Relaxed structures from a DFT study of an adatom of Cl on free-standing monolayer PdS2 (pentagonal)

They can include metastable forms and reference structures, such as a clean host or a free molecule. Learned potentials proposed many of the starting structures, and made any amorphous part.

A slab (ClPd24S48, net moment 1 μB), relaxed in HSE06:
73
Lattice="16.2796 11.0471 0 -16.2796 11.0471 0 0 0 17" pbc="T T F"
S -13.575 9.513 6.743
S -1.149 1.219 6.786
S -2.731 3.982 6.788
S 2.694 3.981 6.781
S -6.571 6.742 6.786
S -1.145 6.742 6.785
S 4.281 6.742 6.786
S 9.707 6.745 6.787
S -8.158 9.504 6.777
S -2.731 9.504 6.781
S 2.697 9.503 6.786
S 8.122 9.504 6.793
S 13.545 9.508 6.8
S -12.001 12.268 6.771
S -6.573 12.267 6.779
S -1.145 12.267 6.778
S 4.285 12.262 6.785
S 9.708 12.266 6.794
S -8.159 15.028 6.782
S -2.733 15.028 6.772
S 2.698 15.021 6.778
S 8.124 15.028 6.79
S -1.145 17.797 6.776
S 4.298 17.779 6.766
Pd -0.581 3.371 7.413
Pd 4.844 3.371 7.409
Pd -8.72 6.134 7.416
Pd -3.295 6.135 7.417
Pd 2.131 6.133 7.415
Pd 7.558 6.132 7.417
Pd -11.432 8.89 7.395
Pd -6.009 8.896 7.412
Pd -0.582 8.895 7.413
Pd 4.845 8.894 7.419
Pd 10.271 8.896 7.423
Pd -14.152 11.66 7.405
Pd -8.724 11.656 7.405
Pd -3.295 11.658 7.407
Pd 2.132 11.656 7.411
Pd 7.558 11.657 7.422
Pd 12.983 11.66 7.425
Pd -6.009 14.419 7.409
Pd -0.583 14.421 7.403
Pd 4.847 14.416 7.414
Pd 10.272 14.419 7.421
Pd -3.294 17.181 7.408
Pd 2.146 17.174 7.401
Pd -0.588 19.956 7.422
S 1.568 19.336 7.945
S 1.57 2.761 8.043
S -5.443 5.526 8.048
S -0.017 5.523 8.045
S 5.408 5.521 8.045
S -9.287 8.289 8.039
S -3.859 8.288 8.044
S 1.567 8.286 8.045
S -10.876 11.046 8.03
S -5.444 11.049 8.039
S -0.018 11.049 8.039
S -9.287 13.807 8.039
S -3.858 13.81 8.035
S 1.565 13.809 8.038
S 6.995 13.81 8.049
S -5.442 16.57 8.041
S -0.014 16.574 8.03
S 5.412 16.569 8.043
S -0.024 0.016 8.064
S -3.857 2.766 8.051
S 6.994 8.284 8.051
S 5.409 11.046 8.051
S 10.833 11.049 8.058
S -3.861 19.329 8.053
Cl 2.017 20.198 10.257

A slab (ClPd24S48, charge -1), relaxed in HSE06:
73
Lattice="16.2796 11.0471 0 -16.2796 11.0471 0 0 0 17" pbc="T T F"
S 2.68 3.987 6.729
S -6.585 6.755 6.748
S -1.15 6.751 6.714
S 4.276 6.76 6.714
S -2.735 9.522 6.708
S 2.692 9.53 6.717
S -12.013 12.271 6.736
S -6.577 12.284 6.718
S -1.152 12.292 6.72
S -8.156 15.051 6.734
S -1.131 1.205 6.826
S -2.737 3.981 6.756
S 9.716 6.758 6.775
S -13.61 9.48 6.833
S -8.169 9.513 6.751
S 8.127 9.526 6.755
S 4.269 12.306 6.768
S 9.714 12.275 6.793
S 8.114 15.042 6.776
S -2.719 15.078 6.768
S 2.684 15.076 6.836
S 13.572 9.505 6.883
S -1.133 17.805 6.869
S 4.234 17.82 6.86
Pd 4.833 3.383 7.348
Pd 2.128 6.148 7.343
Pd -0.587 8.908 7.335
Pd -3.299 11.675 7.342
Pd -0.587 3.379 7.39
Pd -3.297 6.145 7.356
Pd -8.729 6.15 7.404
Pd 7.555 6.152 7.368
Pd -11.442 8.918 7.434
Pd -6.013 8.911 7.358
Pd 4.837 8.913 7.352
Pd 10.271 8.906 7.418
Pd -14.152 11.657 7.412
Pd -8.726 11.673 7.357
Pd 2.12 11.677 7.371
Pd 7.555 11.673 7.396
Pd -6.01 14.433 7.367
Pd -0.582 14.442 7.399
Pd 4.837 14.447 7.432
Pd 10.268 14.434 7.402
Pd 12.992 11.664 7.457
Pd -3.297 17.201 7.458
Pd 2.099 17.212 7.543
Pd -0.606 19.956 7.621
S -3.863 2.784 8.036
S 1.563 2.775 8.009
S -5.442 5.544 8.003
S -0.018 5.542 7.98
S 5.4 5.538 7.974
S -9.281 8.305 8.036
S -3.859 8.303 7.971
S 1.561 8.301 7.965
S 6.982 8.302 7.994
S -10.872 11.08 8.006
S -5.447 11.065 7.974
S -0.034 11.058 7.972
S 5.399 11.061 8.001
S -9.297 13.825 7.976
S -3.858 13.823 7.986
S 1.555 13.814 8.044
S 6.992 13.822 8.038
S -5.457 16.574 8.041
S -0.003 0.031 8.131
S 10.835 11.055 8.061
S -0.054 16.569 8.141
S 5.41 16.594 8.071
S -3.88 19.347 8.112
S 1.562 19.37 8.231
Cl -0.524 18.984 10.292

A slab (ClPd24S48, charge -1), relaxed in HSE06:
73
Lattice="16.2796 11.0471 0 -16.2796 11.0471 0 0 0 17" pbc="T T F"
S -2.712 3.98 6.736
S -1.126 6.741 6.735
S -6.571 6.762 6.729
S -2.724 9.515 6.714
S 2.703 9.504 6.713
S 8.136 9.508 6.745
S -1.142 12.284 6.71
S 4.287 12.277 6.695
S 9.722 12.268 6.74
S 8.13 15.041 6.703
S 2.703 15.051 6.706
S -1.116 1.19 6.837
S 2.684 3.96 6.848
S 4.29 6.734 6.77
S 9.716 6.748 6.782
S -8.164 9.516 6.78
S -6.577 12.282 6.766
S -8.164 15.03 6.811
S -2.72 15.062 6.765
S -1.134 17.831 6.829
S 4.27 17.837 6.761
S -13.594 9.518 6.875
S 13.595 9.527 6.854
S -12.019 12.262 6.906
Pd -3.281 6.138 7.347
Pd -0.575 8.904 7.344
Pd 2.14 11.664 7.324
Pd 7.565 11.667 7.347
Pd 4.85 14.431 7.326
Pd 10.277 14.429 7.347
Pd -0.575 3.367 7.421
Pd -8.718 6.142 7.357
Pd 2.139 6.135 7.405
Pd 7.563 6.143 7.415
Pd -6.002 8.908 7.369
Pd 4.849 8.901 7.358
Pd 10.28 8.905 7.402
Pd -8.72 11.662 7.433
Pd -3.285 11.668 7.351
Pd 12.994 11.673 7.43
Pd -6.002 14.429 7.406
Pd -0.569 14.433 7.362
Pd -3.285 17.203 7.43
Pd 2.133 17.199 7.391
Pd 4.841 3.374 7.482
Pd -11.43 8.91 7.463
Pd -0.549 19.967 7.538
Pd -14.123 11.665 7.638
S -3.858 2.788 8.002
S -5.432 5.533 7.969
S -0.013 5.532 8.02
S -9.27 8.279 8.041
S -3.847 8.293 7.973
S 1.57 8.301 7.985
S 6.994 8.304 8.008
S -5.428 11.057 7.999
S -0.008 11.059 7.959
S 5.411 11.062 7.962
S 10.832 11.062 8.029
S -3.845 13.816 8.003
S 1.586 13.815 7.957
S 6.998 13.822 7.958
S -5.438 16.579 8.044
S -0.003 16.569 8.035
S 5.41 16.578 7.974
S 1.553 2.787 8.15
S 5.416 5.542 8.056
S -10.847 11.052 8.128
S -9.282 13.81 8.083
S 1.603 19.323 8.14
S -3.858 19.35 8.069
S -0.015 0.028 8.231
Cl -14.189 10.703 10.305

A slab (ClPd24S48, charge +1), relaxed in rev-vdW-DF2:
73
Lattice="16.3053 11.1023 0 -16.3053 11.1023 0 0 0 17" pbc="T T F"
S -1.162 1.249 6.918
S -2.742 4.018 6.926
S 2.708 4.023 6.904
S -6.569 6.786 6.93
S -1.146 6.793 6.92
S 4.297 6.794 6.922
S 9.73 6.791 6.943
S -13.577 9.592 6.94
S -8.164 9.573 6.924
S -2.742 9.566 6.935
S 2.698 9.565 6.931
S 8.132 9.561 6.944
S -12.007 12.348 6.92
S -6.574 12.341 6.949
S -1.144 12.338 6.949
S 4.302 12.332 6.94
S 9.73 12.338 6.938
S -8.171 15.116 6.934
S -2.755 15.101 6.95
S 2.692 15.092 6.949
S 8.135 15.116 6.942
S 4.34 17.852 6.928
S 13.546 9.556 6.968
S -1.148 17.888 6.958
Pd -0.581 3.405 7.568
Pd 4.859 3.403 7.58
Pd -8.725 6.174 7.597
Pd -3.3 6.176 7.589
Pd 2.137 6.176 7.574
Pd 7.572 6.172 7.593
Pd -11.434 8.935 7.563
Pd -6.014 8.947 7.591
Pd -0.582 8.948 7.586
Pd 4.855 8.949 7.593
Pd 10.286 8.951 7.611
Pd -14.182 11.739 7.563
Pd -8.733 11.731 7.594
Pd -3.301 11.722 7.607
Pd 2.139 11.721 7.595
Pd 7.573 11.721 7.597
Pd 12.999 11.725 7.603
Pd -6.018 14.499 7.607
Pd -0.591 14.494 7.611
Pd 4.857 14.494 7.607
Pd 10.29 14.5 7.593
Pd 2.162 17.249 7.598
Pd -3.304 17.265 7.611
Pd -0.607 20.073 7.632
S 1.544 19.408 8.057
S -3.859 2.786 8.244
S 1.584 2.798 8.218
S -0.022 5.563 8.231
S 5.412 5.56 8.24
S -9.281 8.341 8.238
S 1.576 8.332 8.241
S -10.893 11.105 8.232
S -0.047 0.057 8.259
S -5.456 5.559 8.252
S -3.857 8.334 8.251
S 7.01 8.33 8.256
S -5.457 11.103 8.262
S -0.018 11.103 8.255
S 5.417 11.105 8.26
S 10.838 11.116 8.267
S -9.289 13.893 8.254
S -3.865 13.878 8.275
S 1.566 13.873 8.267
S 7.013 13.88 8.253
S 5.434 16.649 8.274
S -5.461 16.659 8.262
S -0.023 16.651 8.266
S -3.871 19.423 8.283
Cl 1.978 19.754 10.096

A slab (ClPd24S48, net moment 1 μB), relaxed in rev-vdW-DF2:
73
Lattice="16.3053 11.1023 0 -16.3053 11.1023 0 0 0 17" pbc="T T F"
S 4.287 6.79 6.824
S 9.735 6.792 6.836
S -8.174 9.561 6.841
S -2.737 9.566 6.849
S 2.692 9.57 6.839
S 8.132 9.571 6.832
S -6.575 12.337 6.829
S -8.171 15.115 6.818
S -2.733 3.997 6.912
S 2.687 4.008 6.857
S -6.575 6.782 6.86
S -1.145 6.782 6.86
S -12.03 12.331 6.862
S -1.14 12.349 6.871
S 9.74 12.341 6.89
S 4.288 12.351 6.862
S -2.727 15.129 6.903
S 2.687 15.13 6.922
S 8.137 15.113 6.876
S 4.277 17.887 6.917
S -1.13 1.209 6.996
S -13.642 9.553 6.951
S -1.124 17.901 7.035
S 13.58 9.553 7.06
Pd 4.851 3.395 7.488
Pd -8.732 6.172 7.524
Pd -3.298 6.169 7.529
Pd 2.136 6.174 7.501
Pd 7.572 6.173 7.472
Pd -11.454 8.947 7.538
Pd -6.017 8.947 7.5
Pd -0.582 8.946 7.506
Pd 4.85 8.948 7.484
Pd 10.281 8.948 7.521
Pd -8.733 11.724 7.486
Pd -3.299 11.725 7.51
Pd 2.135 11.723 7.52
Pd 7.571 11.724 7.51
Pd -6.019 14.497 7.492
Pd 4.853 14.502 7.541
Pd -0.575 3.396 7.575
Pd -14.167 11.729 7.596
Pd 13.005 11.719 7.644
Pd -0.579 14.498 7.568
Pd 10.29 14.5 7.55
Pd -3.301 17.273 7.595
Pd 2.137 17.279 7.634
Pd -0.577 20.045 7.811
S 5.417 5.557 8.129
S 7.007 8.33 8.133
S -9.293 13.886 8.133
S -3.866 2.79 8.239
S 1.595 2.803 8.218
S -5.457 5.564 8.19
S -0.015 5.567 8.182
S -9.29 8.336 8.165
S -3.861 8.335 8.162
S 1.578 8.334 8.155
S -10.883 11.113 8.164
S -5.46 11.108 8.151
S -0.021 11.101 8.172
S 5.414 11.102 8.155
S 10.824 11.103 8.224
S -3.872 13.878 8.176
S 1.577 13.87 8.214
S 7.011 13.878 8.182
S -5.478 16.653 8.168
S 5.427 16.657 8.206
S -0.015 16.635 8.297
S -3.917 19.413 8.275
S 0.006 0.061 8.367
S 1.648 19.44 8.356
Cl -1.099 19.564 10.182

A slab (ClPd24S48, charge -1), relaxed in r2SCAN+rVV10:
73
Lattice="16.2222 11.0517 0 -16.2222 11.0517 0 0 0 17" pbc="T T F"
S -2.722 3.983 6.795
S -1.13 6.744 6.795
S 4.266 6.739 6.804
S -6.557 6.759 6.792
S 9.675 6.751 6.807
S -8.159 9.511 6.817
S -2.733 9.515 6.769
S 2.672 9.51 6.773
S 8.084 9.514 6.794
S -6.556 12.283 6.785
S -1.139 12.286 6.766
S 4.267 12.282 6.768
S 9.678 12.275 6.799
S -8.154 15.036 6.821
S 8.079 15.045 6.78
S -2.726 15.06 6.798
S 2.676 15.053 6.775
S -1.132 17.826 6.848
S 4.253 17.836 6.815
S -1.118 1.201 6.868
S 2.652 3.964 6.865
S -13.563 9.517 6.876
S 13.519 9.526 6.861
S -11.974 12.261 6.905
Pd -8.702 6.143 7.445
Pd -3.284 6.14 7.427
Pd -5.996 8.908 7.434
Pd -0.585 8.905 7.423
Pd 4.819 8.901 7.427
Pd -3.286 11.669 7.414
Pd 2.119 11.667 7.411
Pd 7.524 11.669 7.431
Pd -5.994 14.431 7.442
Pd -0.579 14.435 7.432
Pd 4.821 14.434 7.419
Pd 10.229 14.432 7.43
Pd -0.581 3.37 7.485
Pd 4.809 3.371 7.508
Pd 2.12 6.137 7.463
Pd 7.524 6.141 7.457
Pd -11.404 8.91 7.518
Pd 10.23 8.905 7.455
Pd -8.701 11.662 7.464
Pd 12.936 11.674 7.478
Pd -3.286 17.203 7.468
Pd 2.115 17.203 7.458
Pd -0.564 19.97 7.551
Pd -14.074 11.661 7.667
S -3.846 2.779 8.09
S -5.433 5.532 8.07
S -0.029 5.531 8.11
S 5.377 5.535 8.112
S -9.247 8.287 8.129
S -3.843 8.295 8.066
S 1.561 8.3 8.077
S 6.965 8.297 8.085
S -5.433 11.061 8.067
S -0.03 11.06 8.057
S 5.372 11.058 8.065
S 10.778 11.059 8.107
S -9.256 13.811 8.124
S -3.842 13.818 8.071
S 1.572 13.818 8.062
S 6.968 13.822 8.072
S -5.438 16.58 8.1
S -0.026 16.576 8.113
S 5.369 16.583 8.08
S -3.847 19.351 8.121
S 1.554 2.779 8.202
S -10.827 11.058 8.183
S 16.191 11.068 8.242
S 1.59 19.341 8.185
Cl -13.761 10.805 10.234

A slab (ClPd24S48, charge -1), relaxed in rev-vdW-DF2:
73
Lattice="16.3053 11.1023 0 -16.3053 11.1023 0 0 0 17" pbc="T T F"
S -2.718 4.001 6.623
S -6.573 6.802 6.634
S -1.119 6.785 6.604
S -2.729 9.578 6.599
S 2.716 9.556 6.61
S 4.309 12.345 6.617
S -1.134 12.363 6.621
S 2.711 15.13 6.641
S 8.146 15.118 6.631
S -1.109 1.194 6.747
S 4.308 6.771 6.679
S 9.749 6.794 6.738
S -8.178 9.575 6.696
S 8.165 9.562 6.69
S 9.756 12.331 6.689
S -6.581 12.356 6.689
S -8.169 15.118 6.739
S -2.718 15.16 6.717
S 4.285 17.929 6.707
S 2.691 3.979 6.763
S -12.044 12.327 6.823
S -1.117 17.946 6.835
S -13.631 9.562 6.87
S 13.652 9.588 6.872
Pd -0.573 8.953 7.249
Pd -0.58 3.387 7.331
Pd -8.721 6.173 7.306
Pd -3.277 6.174 7.253
Pd 2.144 6.167 7.326
Pd 4.865 8.945 7.297
Pd -6.005 8.956 7.297
Pd -3.283 11.733 7.285
Pd 2.151 11.72 7.259
Pd 7.587 11.727 7.311
Pd -0.562 14.507 7.327
Pd 4.867 14.501 7.283
Pd 10.303 14.505 7.298
Pd 4.853 3.392 7.423
Pd 7.583 6.178 7.375
Pd -11.442 8.953 7.428
Pd 10.311 8.957 7.394
Pd -8.727 11.726 7.382
Pd 13.025 11.742 7.411
Pd -6.003 14.505 7.367
Pd -3.281 17.298 7.436
Pd 2.15 17.277 7.379
Pd -14.161 11.731 7.579
Pd -0.53 20.07 7.615
S -5.429 5.564 7.924
S -3.839 8.334 7.911
S 1.577 8.338 7.922
S -0.007 11.108 7.908
S 5.421 11.111 7.937
S 1.602 13.871 7.936
S 7.023 13.888 7.944
S -3.843 2.815 7.971
S -0.022 5.563 7.951
S 5.422 5.566 8.024
S -9.27 8.32 8.012
S 7.013 8.344 7.993
S -5.431 11.107 7.961
S 10.858 11.124 8.045
S -3.839 13.88 7.987
S 5.43 16.653 7.962
S 1.54 2.8 8.108
S -10.865 11.106 8.098
S -9.287 13.881 8.055
S 0.008 16.638 8.06
S -5.445 16.657 8.051
S -3.854 19.45 8.113
S 1.629 19.392 8.194
S 0.017 0.031 8.373
Cl -14.818 10.532 10.401
